Relaxed structures from a DFT study of P at the Σ5 (310)[001] symmetric tilt grain boundary in fcc Ir

They can include metastable forms and reference structures, such as a clean host or a free molecule. Learned potentials proposed many of the starting structures, and made any amorphous part.

A periodic cell (Ir176P), relaxed in r2SCAN with the first 24 atoms held:
177
Lattice="7.69 6.0794 0 -7.69 6.0794 0 0 0 27.5599" pbc="T T T"
Ir -0.961 2.527 0.591
Ir 2.884 2.526 0.591
Ir -0.961 8.606 0.591
Ir 2.884 8.606 0.591
Ir -6.729 6.672 1.089
Ir -2.884 6.672 1.089
Ir 0.961 6.672 1.089
Ir 4.806 6.672 1.089
Ir -4.806 4.866 1.811
Ir -0.961 4.866 1.811
Ir 2.884 4.866 1.811
Ir -0.961 10.945 1.811
Ir -0.961 1.826 25.749
Ir -4.806 7.905 25.749
Ir -0.961 7.905 25.749
Ir 2.884 7.905 25.749
Ir -2.884 3.633 26.471
Ir 0.961 3.632 26.471
Ir -2.884 9.712 26.471
Ir 0.961 9.712 26.471
Ir -4.806 5.566 26.968
Ir -0.961 5.566 26.968
Ir 2.884 5.566 26.968
Ir 6.729 5.566 26.968
Ir -2.879 3.018 2.305
Ir 0.966 3.016 2.309
Ir -2.88 9.096 2.308
Ir 0.967 9.095 2.306
Ir -0.956 1.221 2.906
Ir -4.8 7.299 2.907
Ir -0.957 7.299 2.903
Ir 2.893 7.298 2.903
Ir -6.723 5.448 3.529
Ir -2.879 5.448 3.531
Ir 0.965 5.446 3.534
Ir 4.816 5.445 3.53
Ir -0.953 3.633 4.177
Ir 2.893 3.633 4.18
Ir -0.947 9.706 4.173
Ir 2.891 9.713 4.168
Ir 0.972 1.818 4.746
Ir -2.874 7.895 4.742
Ir 4.819 7.901 4.737
Ir 0.978 7.895 4.751
Ir -4.797 6.067 5.344
Ir -0.951 6.066 5.345
Ir 2.9 6.069 5.338
Ir 6.745 6.067 5.342
Ir 0.973 4.244 5.964
Ir 4.825 4.25 5.955
Ir -2.872 4.252 5.958
Ir 0.978 10.33 5.957
Ir -0.937 2.412 6.587
Ir 2.899 2.398 6.591
Ir -0.954 8.49 6.577
Ir 2.908 8.495 6.569
Ir -6.714 6.687 7.164
Ir -2.869 6.68 7.162
Ir 0.968 6.696 7.158
Ir 4.839 6.696 7.155
Ir 2.905 4.852 7.746
Ir -0.947 4.837 7.794
Ir -4.792 4.852 7.784
Ir -0.934 10.922 7.775
Ir -2.877 3.028 8.378
Ir 0.997 3.035 8.426
Ir -2.851 9.101 8.383
Ir 0.987 9.118 8.39
Ir -0.922 1.217 9.009
Ir -4.787 7.284 9.04
Ir -0.951 7.268 8.985
Ir 2.907 7.292 8.969
Ir 1.012 5.459 9.532
Ir 4.832 5.462 9.533
Ir -6.702 5.484 9.598
Ir -2.882 5.455 9.583
Ir 2.947 3.646 10.138
Ir -0.907 3.638 10.212
Ir -0.932 9.695 10.185
Ir 2.897 9.71 10.208
Ir 0.978 7.837 10.831
Ir -2.87 7.86 10.847
Ir 4.834 7.863 10.82
Ir 1.04 1.82 10.918
Ir 2.944 6.164 11.335
Ir -0.936 6.056 11.415
Ir 6.721 6.057 11.408
Ir -4.783 6.063 11.455
Ir -2.9 4.19 11.946
Ir 4.917 4.223 11.918
Ir 0.963 10.261 11.926
P 0.192 4.247 12.285
Ir 2.409 3.998 12.619
Ir -1.005 2.333 12.699
Ir -0.95 8.477 12.664
Ir 2.888 8.495 12.675
Ir -6.849 6.421 13.188
Ir -2.795 6.474 13.181
Ir 0.995 6.494 13.161
Ir 4.796 6.547 13.194
Ir -4.836 7.883 13.851
Ir -2.934 3.547 14.383
Ir 0.945 9.633 14.363
Ir -2.861 9.687 14.366
Ir 0.774 3.589 14.478
Ir -4.841 5.429 14.884
Ir 2.861 5.511 14.872
Ir 6.707 5.49 14.93
Ir -1.027 5.502 14.961
Ir 0.917 1.213 15.584
Ir -2.914 7.32 15.566
Ir 0.942 7.293 15.581
Ir 4.76 7.287 15.614
Ir 2.854 3.105 16.146
Ir -0.981 9.14 16.113
Ir 2.847 9.117 16.132
Ir -1.059 3.044 16.182
Ir -2.928 4.861 16.729
Ir 4.771 4.868 16.729
Ir 0.936 10.93 16.716
Ir 0.917 4.875 16.765
Ir -0.989 6.72 17.339
Ir 6.698 6.706 17.343
Ir -4.836 6.71 17.35
Ir 2.847 6.691 17.357
Ir -2.936 2.434 18.007
Ir 0.933 2.445 17.988
Ir -2.91 8.529 17.981
Ir 0.934 8.519 17.975
Ir -4.837 4.252 18.556
Ir -0.998 4.26 18.569
Ir 2.853 4.256 18.577
Ir -0.983 10.337 18.555
Ir -6.753 6.085 19.152
Ir -2.912 6.091 19.154
Ir 0.942 6.088 19.181
Ir 4.766 6.08 19.174
Ir -0.984 1.819 19.776
Ir -4.828 7.902 19.775
Ir -0.987 7.901 19.773
Ir 2.854 7.906 19.795
Ir -2.905 3.664 20.405
Ir 0.939 3.663 20.403
Ir -2.905 9.742 20.4
Ir 0.933 9.741 20.398
Ir -4.826 5.456 20.969
Ir -0.983 5.462 20.976
Ir 2.862 5.467 20.993
Ir 6.71 5.46 20.968
Ir 0.945 1.218 21.594
Ir -2.901 7.298 21.595
Ir 0.939 7.304 21.606
Ir 4.791 7.303 21.601
Ir -0.974 3.038 22.217
Ir 2.87 3.034 22.212
Ir -0.977 9.117 22.217
Ir 2.868 9.115 22.216
Ir -2.896 4.866 22.817
Ir 0.949 4.867 22.818
Ir 4.792 4.867 22.815
Ir 0.948 10.946 22.814
Ir -4.819 6.678 23.38
Ir -0.976 6.679 23.386
Ir 2.87 6.68 23.39
Ir 6.717 6.679 23.381
Ir -2.892 2.414 24.032
Ir 0.954 2.411 24.026
Ir -2.892 8.49 24.026
Ir 0.952 8.494 24.034
Ir -4.812 4.262 24.651
Ir -0.967 4.263 24.655
Ir 2.879 4.262 24.654
Ir -0.967 10.343 24.655
Ir -6.731 6.058 25.249
Ir -2.888 6.06 25.252
Ir 0.957 6.058 25.253
Ir 4.804 6.058 25.252

A periodic cell (Ir176), relaxed in r2SCAN with the first 24 atoms held:
176
Lattice="7.69 6.0794 0 -7.69 6.0794 0 0 0 27.5599" pbc="T T T"
Ir -0.961 2.527 0.591
Ir 2.884 2.526 0.591
Ir -0.961 8.606 0.591
Ir 2.884 8.606 0.591
Ir -6.729 6.672 1.089
Ir -2.884 6.672 1.089
Ir 0.961 6.672 1.089
Ir 4.806 6.672 1.089
Ir -4.806 4.866 1.811
Ir -0.961 4.866 1.811
Ir 2.884 4.866 1.811
Ir -0.961 10.945 1.811
Ir -0.961 1.826 25.749
Ir -4.806 7.905 25.749
Ir -0.961 7.905 25.749
Ir 2.884 7.905 25.749
Ir -2.884 3.633 26.471
Ir 0.961 3.632 26.471
Ir -2.884 9.712 26.471
Ir 0.961 9.712 26.471
Ir -4.806 5.566 26.968
Ir -0.961 5.566 26.968
Ir 2.884 5.566 26.968
Ir 6.729 5.566 26.968
Ir -2.879 3.015 2.309
Ir 0.966 3.015 2.313
Ir -2.879 9.095 2.312
Ir 0.968 9.092 2.315
Ir -0.955 1.22 2.912
Ir -4.8 7.299 2.911
Ir -0.956 7.297 2.911
Ir 2.892 7.298 2.909
Ir -6.721 5.444 3.538
Ir -2.877 5.445 3.536
Ir 0.967 5.445 3.541
Ir 4.816 5.443 3.535
Ir -0.953 3.632 4.183
Ir 2.893 3.634 4.185
Ir -0.946 9.707 4.18
Ir 2.895 9.71 4.18
Ir 4.819 7.897 4.749
Ir 0.974 1.817 4.753
Ir -2.873 7.895 4.75
Ir 0.981 7.89 4.767
Ir -4.794 6.063 5.353
Ir -0.949 6.065 5.355
Ir 2.902 6.066 5.354
Ir 6.748 6.064 5.352
Ir -2.869 4.249 5.971
Ir 0.974 4.243 5.975
Ir 4.827 4.246 5.964
Ir 0.981 10.322 5.973
Ir -0.937 2.408 6.597
Ir 2.899 2.398 6.595
Ir -0.943 8.482 6.591
Ir 2.916 8.49 6.599
Ir -6.712 6.684 7.176
Ir -2.867 6.678 7.171
Ir 0.972 6.687 7.192
Ir 4.838 6.692 7.166
Ir -4.792 4.847 7.797
Ir -0.94 4.835 7.806
Ir 2.905 4.848 7.766
Ir -0.931 10.918 7.79
Ir -2.86 3.03 8.405
Ir 0.978 3.03 8.436
Ir -2.839 9.095 8.387
Ir 0.984 9.115 8.417
Ir -0.917 1.208 9.024
Ir -4.789 7.273 9.039
Ir -0.947 7.263 9.012
Ir 2.906 7.279 9.005
Ir 4.834 5.462 9.541
Ir 0.996 5.434 9.598
Ir -6.697 5.483 9.61
Ir -2.874 5.453 9.594
Ir 2.947 3.609 10.112
Ir -0.955 9.71 10.225
Ir 2.905 9.709 10.229
Ir -0.906 3.653 10.268
Ir 4.861 7.87 10.838
Ir 0.97 7.825 10.857
Ir -2.856 7.855 10.859
Ir 1.037 1.894 10.967
Ir -0.939 6.053 11.41
Ir 2.951 6.14 11.38
Ir 6.724 6.064 11.414
Ir -4.791 6.072 11.467
Ir -2.837 4.192 11.943
Ir 0.965 10.264 11.93
Ir 4.815 4.223 11.95
Ir 2.155 3.974 12.444
Ir -0.959 2.39 12.696
Ir -0.95 8.469 12.687
Ir 2.886 8.49 12.685
Ir 0.988 6.376 13.126
Ir -6.844 6.44 13.181
Ir -2.784 6.476 13.172
Ir 4.834 6.593 13.189
Ir -4.828 7.933 13.793
Ir -2.918 3.557 14.373
Ir 0.773 3.605 14.402
Ir -2.836 9.689 14.379
Ir 0.954 9.657 14.358
Ir 2.865 5.483 14.804
Ir -4.826 5.47 14.855
Ir -1.012 5.486 14.91
Ir 6.712 5.507 14.912
Ir -2.913 7.33 15.55
Ir 0.938 7.296 15.528
Ir 0.926 1.247 15.566
Ir 4.762 7.293 15.599
Ir 2.856 3.122 16.113
Ir -0.967 9.149 16.101
Ir 2.855 9.128 16.108
Ir -1.042 3.055 16.152
Ir -2.922 4.869 16.709
Ir 0.928 4.878 16.723
Ir 4.78 4.874 16.718
Ir 0.949 10.945 16.704
Ir -4.83 6.719 17.331
Ir -0.981 6.719 17.308
Ir 2.85 6.697 17.328
Ir 6.708 6.717 17.327
Ir 0.938 8.52 17.949
Ir -2.925 2.445 17.987
Ir 0.942 2.456 17.973
Ir -2.909 8.537 17.962
Ir -4.832 4.257 18.54
Ir -0.991 4.268 18.548
Ir -0.975 10.344 18.54
Ir 2.857 4.265 18.559
Ir -6.747 6.095 19.139
Ir -2.905 6.097 19.137
Ir 0.947 6.094 19.161
Ir 4.773 6.088 19.158
Ir -0.978 1.827 19.763
Ir -4.822 7.908 19.761
Ir -0.984 7.905 19.753
Ir 2.861 7.908 19.77
Ir -2.899 3.668 20.39
Ir 0.943 3.67 20.39
Ir -2.9 9.749 20.385
Ir 0.939 9.745 20.381
Ir -4.821 5.461 20.956
Ir -0.979 5.467 20.962
Ir 2.866 5.472 20.979
Ir 6.714 5.465 20.957
Ir 0.949 1.222 21.585
Ir -2.898 7.302 21.584
Ir 0.943 7.307 21.59
Ir 4.796 7.307 21.591
Ir -0.97 3.042 22.208
Ir 2.874 3.038 22.203
Ir -0.974 9.12 22.205
Ir 2.872 9.116 22.202
Ir -2.894 4.868 22.807
Ir 0.952 4.871 22.809
Ir 4.795 4.87 22.806
Ir 0.951 10.947 22.803
Ir -4.816 6.68 23.373
Ir -0.974 6.682 23.377
Ir 2.874 6.683 23.382
Ir 6.719 6.681 23.374
Ir -2.89 2.415 24.026
Ir 0.956 2.413 24.021
Ir -2.89 8.492 24.021
Ir 0.954 8.494 24.025
Ir -4.81 4.263 24.645
Ir 2.88 4.263 24.649
Ir -0.965 10.343 24.648
Ir -0.965 4.265 24.65
Ir -6.731 6.057 25.243
Ir -2.887 6.06 25.247
Ir 0.958 6.059 25.248
Ir 4.805 6.058 25.246

A slab (Ir176P), relaxed in r2SCAN with the first 24 atoms held:
177
Lattice="7.69 6.0794 0 -7.69 6.0794 0 0 0 39.18" pbc="T T F"
Ir -0.961 1.838 17.777
Ir -4.806 7.916 17.777
Ir -0.96 7.917 17.777
Ir 2.884 7.917 17.777
Ir -2.883 3.642 18.5
Ir 0.962 3.641 18.5
Ir -2.883 9.721 18.5
Ir 0.962 9.721 18.5
Ir -4.806 5.579 18.999
Ir -0.961 5.579 18.999
Ir 2.884 5.579 18.999
Ir 6.73 5.579 18.999
Ir -0.961 2.539 20.18
Ir 2.884 2.539 20.18
Ir -0.96 8.618 20.18
Ir 2.884 8.618 20.18
Ir -6.728 6.681 20.678
Ir -2.883 6.681 20.678
Ir 0.962 6.681 20.678
Ir 4.807 6.681 20.678
Ir -4.806 4.878 21.401
Ir -0.961 4.878 21.401
Ir 2.884 4.877 21.401
Ir -0.96 10.957 21.401
P 0.958 5.849 5.635
Ir 0.96 3.642 6.477
Ir -2.907 3.665 6.489
Ir -2.866 9.745 6.489
Ir 0.958 9.798 6.482
Ir -4.81 5.448 7.034
Ir -0.974 5.447 6.977
Ir 2.891 5.446 6.977
Ir 6.727 5.447 7.035
Ir 0.959 7.326 7.491
Ir 0.959 1.181 7.568
Ir -2.895 7.295 7.564
Ir 4.814 7.295 7.564
Ir -0.963 3.021 8.082
Ir 2.882 3.021 8.083
Ir -0.957 9.108 8.098
Ir 2.874 9.108 8.098
Ir -2.906 4.895 8.764
Ir 0.96 4.897 8.777
Ir 4.825 4.897 8.766
Ir 0.96 10.966 8.778
Ir -0.961 6.73 9.347
Ir 2.881 6.731 9.346
Ir -4.809 6.738 9.358
Ir 6.729 6.738 9.358
Ir -2.887 2.441 9.961
Ir 0.961 2.441 9.956
Ir -2.88 8.521 9.96
Ir 0.96 8.521 9.976
Ir -4.813 4.26 10.577
Ir -0.964 4.261 10.553
Ir 2.885 4.261 10.554
Ir -0.956 10.34 10.577
Ir -6.73 6.096 11.171
Ir -2.877 6.092 11.163
Ir 0.96 6.09 11.161
Ir 4.797 6.091 11.164
Ir -0.965 1.834 11.795
Ir -4.805 7.912 11.795
Ir -0.96 7.908 11.798
Ir 2.881 7.908 11.798
Ir -2.884 3.654 12.392
Ir 0.96 3.653 12.393
Ir -2.885 9.733 12.392
Ir 0.961 9.739 12.399
Ir -4.801 5.468 12.985
Ir -0.96 5.464 12.982
Ir 2.882 5.465 12.982
Ir 6.724 5.468 12.985
Ir 0.96 1.23 13.618
Ir -2.886 7.309 13.617
Ir 0.961 7.309 13.614
Ir 4.807 7.309 13.616
Ir -0.961 3.043 14.23
Ir 2.883 3.043 14.23
Ir -0.962 9.123 14.234
Ir 2.884 9.123 14.234
Ir -2.883 4.872 14.826
Ir 0.961 4.872 14.825
Ir 4.804 4.872 14.827
Ir 0.961 10.949 14.824
Ir -4.807 6.685 15.398
Ir -0.961 6.686 15.397
Ir 2.884 6.686 15.397
Ir 6.729 6.684 15.398
Ir -2.882 2.422 16.053
Ir 0.961 2.422 16.051
Ir -2.886 8.501 16.052
Ir 0.961 8.501 16.054
Ir -4.806 4.273 16.672
Ir -0.961 4.273 16.672
Ir 2.884 4.273 16.672
Ir -0.96 10.352 16.672
Ir -6.728 6.065 17.274
Ir -2.884 6.067 17.275
Ir 0.961 6.066 17.274
Ir 4.807 6.066 17.275
Ir -2.884 3.026 21.904
Ir 0.961 3.026 21.904
Ir -2.883 9.106 21.903
Ir 0.962 9.106 21.904
Ir -0.961 1.233 22.507
Ir -4.805 7.313 22.506
Ir -0.96 7.313 22.506
Ir 2.884 7.313 22.506
Ir -6.729 5.462 23.127
Ir -2.884 5.462 23.127
Ir 0.961 5.462 23.127
Ir 4.806 5.462 23.127
Ir -0.961 3.646 23.78
Ir 2.884 3.646 23.78
Ir -0.961 9.725 23.78
Ir 2.884 9.725 23.78
Ir 0.96 1.832 24.352
Ir -2.885 7.912 24.352
Ir 0.96 7.912 24.352
Ir 4.805 7.912 24.352
Ir -4.807 6.084 24.948
Ir -0.962 6.084 24.948
Ir 2.883 6.084 24.948
Ir 6.728 6.084 24.948
Ir -2.885 4.269 25.562
Ir 0.96 4.269 25.562
Ir 4.806 4.269 25.562
Ir 0.96 10.349 25.562
Ir -0.961 2.426 26.194
Ir 2.884 2.426 26.195
Ir -0.961 8.505 26.194
Ir 2.884 8.505 26.194
Ir -6.73 6.695 26.784
Ir -2.885 6.695 26.784
Ir 0.96 6.695 26.784
Ir 4.805 6.695 26.784
Ir -4.808 4.873 27.382
Ir -0.963 4.873 27.382
Ir 2.882 4.872 27.382
Ir -0.963 10.952 27.382
Ir -2.885 3.052 28.011
Ir 0.96 3.052 28.011
Ir -2.885 9.132 28.011
Ir 0.96 9.132 28.011
Ir -0.962 1.222 28.615
Ir -4.807 7.301 28.615
Ir -0.962 7.301 28.615
Ir 2.883 7.301 28.615
Ir -6.729 5.479 29.217
Ir -2.884 5.479 29.217
Ir 0.961 5.479 29.217
Ir 4.806 5.479 29.217
Ir -0.962 3.696 29.823
Ir 2.883 3.696 29.822
Ir -0.962 9.775 29.823
Ir 2.883 9.775 29.823
Ir 0.96 1.859 30.418
Ir -2.885 7.939 30.418
Ir 0.96 7.939 30.418
Ir 4.805 7.939 30.418
Ir -4.809 6.065 31.089
Ir -0.964 6.066 31.089
Ir 2.881 6.066 31.089
Ir 6.726 6.066 31.089
Ir -2.886 4.253 31.619
Ir 0.959 4.253 31.619
Ir 4.804 4.253 31.619
Ir 0.959 10.332 31.619
Ir -0.964 2.405 32.148
Ir 2.881 2.405 32.148
Ir -0.965 8.484 32.148
Ir 2.881 8.484 32.148
Ir -6.732 6.711 32.688
Ir -2.887 6.711 32.688
Ir 0.958 6.711 32.688
Ir 4.803 6.711 32.688

A slab (Ir176P), relaxed in r2SCAN with the first 24 atoms held:
177
Lattice="7.69 6.0794 0 -7.69 6.0794 0 0 0 39.18" pbc="T T F"
Ir -0.961 1.838 17.777
Ir -4.806 7.916 17.777
Ir -0.96 7.917 17.777
Ir 2.884 7.917 17.777
Ir -2.883 3.642 18.5
Ir 0.962 3.641 18.5
Ir -2.883 9.721 18.5
Ir 0.962 9.721 18.5
Ir -4.806 5.579 18.999
Ir -0.961 5.579 18.999
Ir 2.884 5.579 18.999
Ir 6.73 5.579 18.999
Ir -0.961 2.539 20.18
Ir 2.884 2.539 20.18
Ir -0.96 8.618 20.18
Ir 2.884 8.618 20.18
Ir -6.728 6.681 20.678
Ir -2.883 6.681 20.678
Ir 0.962 6.681 20.678
Ir 4.807 6.681 20.678
Ir -4.806 4.878 21.401
Ir -0.961 4.878 21.401
Ir 2.884 4.877 21.401
Ir -0.96 10.957 21.401
P 2.881 3.919 5.25
Ir 0.963 3.66 6.433
Ir -2.889 9.742 6.431
Ir -2.883 3.666 6.491
Ir 0.954 9.745 6.491
Ir -4.81 5.442 7.032
Ir -0.963 5.439 7.026
Ir 6.727 5.44 7.027
Ir 2.882 5.488 6.981
Ir 0.957 1.204 7.566
Ir -2.886 7.282 7.568
Ir 0.957 7.301 7.562
Ir 4.807 7.301 7.561
Ir -0.962 3.027 8.092
Ir 2.882 3.028 8.127
Ir -0.967 9.105 8.09
Ir 2.881 9.106 8.091
Ir -2.881 4.897 8.759
Ir 0.956 4.901 8.751
Ir 4.808 4.901 8.75
Ir 0.957 10.976 8.76
Ir -0.958 6.735 9.346
Ir 6.724 6.736 9.346
Ir -4.807 6.735 9.358
Ir 2.883 6.73 9.356
Ir -2.894 2.437 9.972
Ir 0.961 2.443 9.956
Ir -2.884 8.522 9.957
Ir 0.971 8.515 9.972
Ir -4.808 4.266 10.56
Ir -0.959 4.255 10.561
Ir 2.882 4.262 10.555
Ir -0.965 10.335 10.561
Ir -6.734 6.093 11.165
Ir -2.881 6.092 11.165
Ir 0.963 6.091 11.168
Ir 4.802 6.091 11.168
Ir -0.966 1.833 11.794
Ir -4.808 7.913 11.796
Ir -0.96 7.911 11.794
Ir 2.883 7.915 11.802
Ir -2.883 3.658 12.394
Ir 0.959 3.654 12.393
Ir -2.884 9.734 12.394
Ir 0.958 9.738 12.394
Ir -4.807 5.467 12.983
Ir -0.961 5.466 12.983
Ir 2.884 5.462 12.981
Ir 6.728 5.467 12.982
Ir 0.959 1.229 13.615
Ir -2.884 7.308 13.615
Ir 0.962 7.306 13.614
Ir 4.803 7.306 13.614
Ir -0.962 3.044 14.23
Ir 2.884 3.044 14.23
Ir -0.962 9.123 14.23
Ir 2.883 9.124 14.23
Ir -2.886 4.872 14.827
Ir 0.96 4.871 14.826
Ir 4.805 4.872 14.826
Ir 0.961 10.952 14.827
Ir -4.806 6.686 15.397
Ir -0.962 6.685 15.399
Ir 2.883 6.685 15.4
Ir 6.73 6.685 15.399
Ir -2.884 2.421 16.049
Ir 0.961 8.5 16.048
Ir 0.961 2.423 16.051
Ir -2.883 8.502 16.051
Ir -4.805 4.272 16.672
Ir -0.962 4.273 16.671
Ir 2.884 4.273 16.673
Ir -0.96 10.352 16.671
Ir -6.728 6.066 17.275
Ir -2.884 6.066 17.276
Ir 0.961 6.067 17.274
Ir 4.807 6.066 17.274
Ir -2.884 3.026 21.904
Ir 0.961 3.027 21.904
Ir -2.883 9.106 21.904
Ir 0.961 9.106 21.904
Ir -0.961 1.233 22.507
Ir -4.805 7.313 22.507
Ir -0.96 7.313 22.506
Ir 2.885 7.313 22.506
Ir -6.729 5.462 23.128
Ir -2.884 5.462 23.127
Ir 0.961 5.462 23.127
Ir 4.806 5.462 23.127
Ir -0.961 3.646 23.781
Ir 2.884 3.646 23.781
Ir -0.961 9.725 23.781
Ir 2.884 9.725 23.781
Ir 0.96 1.832 24.352
Ir -2.885 7.912 24.352
Ir 0.96 7.912 24.352
Ir 4.805 7.912 24.352
Ir -4.807 6.084 24.949
Ir -0.962 6.084 24.948
Ir 2.883 6.084 24.948
Ir 6.728 6.084 24.948
Ir -2.885 4.269 25.563
Ir 0.96 4.269 25.563
Ir 4.805 4.269 25.563
Ir 0.96 10.349 25.563
Ir -0.961 2.426 26.195
Ir 2.884 2.426 26.195
Ir -0.961 8.506 26.195
Ir 2.884 8.506 26.195
Ir -6.73 6.695 26.785
Ir -2.885 6.695 26.785
Ir 0.96 6.695 26.785
Ir 4.805 6.695 26.785
Ir -4.808 4.873 27.383
Ir -0.963 4.873 27.383
Ir 2.882 4.873 27.383
Ir -0.963 10.952 27.383
Ir -2.885 3.052 28.012
Ir 0.96 3.052 28.012
Ir -2.885 9.132 28.012
Ir 0.96 9.132 28.012
Ir -0.962 1.222 28.616
Ir -4.807 7.302 28.616
Ir -0.962 7.302 28.616
Ir 2.883 7.302 28.616
Ir -6.73 5.479 29.218
Ir -2.885 5.479 29.218
Ir 0.96 5.479 29.218
Ir 4.805 5.479 29.218
Ir -0.962 3.696 29.824
Ir 2.883 3.696 29.824
Ir -0.962 9.776 29.824
Ir 2.883 9.776 29.824
Ir 0.96 1.86 30.419
Ir -2.885 7.939 30.419
Ir 0.96 7.939 30.419
Ir 4.805 7.939 30.419
Ir -4.81 6.066 31.09
Ir -0.965 6.066 31.09
Ir 2.88 6.066 31.09
Ir 6.725 6.066 31.09
Ir -2.886 4.253 31.62
Ir 0.959 4.253 31.62
Ir 4.804 4.253 31.62
Ir 0.959 10.333 31.62
Ir -0.965 2.405 32.149
Ir 2.88 2.405 32.149
Ir -0.965 8.485 32.149
Ir 2.88 8.485 32.15
Ir -6.733 6.712 32.689
Ir -2.888 6.712 32.689
Ir 0.957 6.712 32.689
Ir 4.802 6.712 32.689

A slab (Ir176P), relaxed in r2SCAN with the first 24 atoms held:
177
Lattice="7.69 6.0794 0 -7.69 6.0794 0 0 0 39.18" pbc="T T F"
Ir -0.961 1.838 17.777
Ir -4.806 7.916 17.777
Ir -0.96 7.917 17.777
Ir 2.884 7.917 17.777
Ir -2.883 3.642 18.5
Ir 0.962 3.641 18.5
Ir -2.883 9.721 18.5
Ir 0.962 9.721 18.5
Ir -4.806 5.579 18.999
Ir -0.961 5.579 18.999
Ir 2.884 5.579 18.999
Ir 6.73 5.579 18.999
Ir -0.961 2.539 20.18
Ir 2.884 2.539 20.18
Ir -0.96 8.618 20.18
Ir 2.884 8.618 20.18
Ir -6.728 6.681 20.678
Ir -2.883 6.681 20.678
Ir 0.962 6.681 20.678
Ir 4.807 6.681 20.678
Ir -4.806 4.878 21.401
Ir -0.961 4.878 21.401
Ir 2.884 4.877 21.401
Ir -0.96 10.957 21.401
Ir -2.888 3.671 6.491
Ir 0.957 3.671 6.491
Ir -2.888 9.751 6.491
Ir 0.957 9.75 6.491
Ir -4.81 5.445 7.031
Ir -0.965 5.445 7.031
Ir 2.88 5.444 7.031
Ir 6.725 5.445 7.031
Ir 0.959 1.213 7.56
Ir -2.886 7.292 7.56
Ir 0.959 7.292 7.56
Ir 4.804 7.292 7.56
Ir -0.965 3.026 8.089
Ir 2.88 3.026 8.089
Ir -0.964 9.105 8.089
Ir 2.88 9.105 8.089
Ir -2.885 4.899 8.76
Ir 0.96 4.899 8.76
Ir 4.805 4.899 8.76
Ir 0.96 10.978 8.76
Ir -4.807 6.735 9.356
Ir -0.962 6.736 9.356
Ir 2.883 6.736 9.356
Ir 6.728 6.735 9.356
Ir -2.885 2.439 9.961
Ir 0.961 2.439 9.961
Ir -2.885 8.518 9.961
Ir 0.96 8.518 9.961
Ir -4.807 4.261 10.564
Ir -0.962 4.261 10.563
Ir 2.883 4.261 10.564
Ir -0.962 10.341 10.564
Ir -6.73 6.091 11.167
Ir -2.885 6.091 11.167
Ir 0.96 6.091 11.167
Ir 4.805 6.091 11.167
Ir -0.963 1.832 11.796
Ir -4.808 7.912 11.796
Ir -0.963 7.912 11.796
Ir 2.882 7.912 11.796
Ir -2.885 3.655 12.394
Ir 0.96 3.655 12.394
Ir -2.885 9.734 12.394
Ir 0.96 9.734 12.394
Ir -4.806 5.465 12.984
Ir -0.961 5.465 12.984
Ir 2.884 5.465 12.984
Ir 6.729 5.465 12.984
Ir 0.96 1.229 13.616
Ir -2.885 7.309 13.616
Ir 0.961 7.309 13.616
Ir 4.805 7.309 13.616
Ir -0.962 3.044 14.23
Ir 2.883 3.044 14.231
Ir -0.962 9.123 14.23
Ir 2.883 9.123 14.23
Ir -2.885 4.872 14.827
Ir 0.96 4.872 14.827
Ir 4.805 4.872 14.827
Ir 0.96 10.951 14.827
Ir -4.806 6.685 15.398
Ir -0.961 6.685 15.398
Ir 2.884 6.685 15.398
Ir 6.729 6.685 15.398
Ir -2.884 2.422 16.051
Ir 0.961 2.422 16.051
Ir -2.884 8.501 16.051
Ir 0.961 8.501 16.051
Ir -4.805 4.273 16.672
Ir -0.961 4.273 16.672
Ir 2.884 4.273 16.672
Ir -0.96 10.352 16.672
Ir -6.729 6.066 17.275
Ir -2.884 6.066 17.275
Ir 0.961 6.066 17.275
Ir 4.806 6.066 17.275
Ir -2.884 3.026 21.904
Ir 0.961 3.025 21.905
Ir -2.883 9.105 21.905
Ir 0.962 9.105 21.904
Ir -0.96 1.232 22.505
Ir -4.805 7.312 22.506
Ir -0.962 7.312 22.505
Ir 2.885 7.311 22.504
Ir -6.728 5.46 23.128
Ir -2.885 5.46 23.128
Ir 0.96 5.459 23.129
Ir 4.808 5.459 23.128
Ir -0.962 3.644 23.782
Ir 2.884 3.644 23.782
Ir -0.96 9.724 23.782
Ir 2.884 9.723 23.778
Ir 0.96 7.908 24.349
Ir 4.806 7.908 24.349
Ir 0.961 1.83 24.353
Ir -2.884 7.909 24.354
Ir -4.806 6.084 24.948
Ir -0.964 6.082 24.948
Ir 2.884 6.082 24.946
Ir 6.73 6.082 24.948
Ir -2.886 4.268 25.561
Ir 0.959 4.266 25.563
Ir 4.808 4.266 25.563
Ir 0.962 10.347 25.561
Ir -0.961 2.423 26.197
Ir 2.883 2.421 26.199
Ir -0.961 8.502 26.198
Ir 2.884 8.508 26.18
Ir -6.733 6.693 26.789
Ir -2.883 6.692 26.789
Ir 0.96 6.691 26.783
Ir 4.807 6.692 26.783
Ir -4.808 4.872 27.383
Ir -0.963 4.868 27.385
Ir 2.882 4.866 27.378
Ir -0.962 10.947 27.386
Ir 0.957 3.049 28.019
Ir -2.89 3.051 28.005
Ir -2.883 9.126 28.017
Ir 0.966 9.13 28.005
Ir -0.964 1.218 28.621
Ir -4.807 7.298 28.626
Ir -0.959 7.298 28.622
Ir 2.882 7.313 28.581
Ir -6.729 5.48 29.222
Ir -2.885 5.48 29.223
Ir 0.959 5.474 29.211
Ir 4.805 5.473 29.21
Ir -0.977 3.686 29.818
Ir 2.884 3.673 29.798
Ir -0.948 9.765 29.817
Ir 2.883 9.77 29.814
Ir 0.954 1.852 30.432
Ir -2.879 7.932 30.432
Ir 0.975 7.928 30.421
Ir 4.79 7.928 30.421
Ir 2.882 6.104 31.022
Ir -4.808 6.066 31.09
Ir -0.953 6.054 31.096
Ir 6.714 6.053 31.095
Ir -2.892 4.251 31.623
Ir 0.966 10.332 31.622
Ir 0.924 4.235 31.661
Ir 4.838 4.236 31.661
Ir -0.99 2.382 32.153
Ir 2.881 2.414 32.211
Ir -0.939 8.463 32.153
Ir 2.881 8.529 32.154
Ir -6.743 6.685 32.692
Ir -2.876 6.683 32.692
Ir 0.971 6.713 32.722
Ir 4.791 6.712 32.723
P 2.88 4.746 32.998
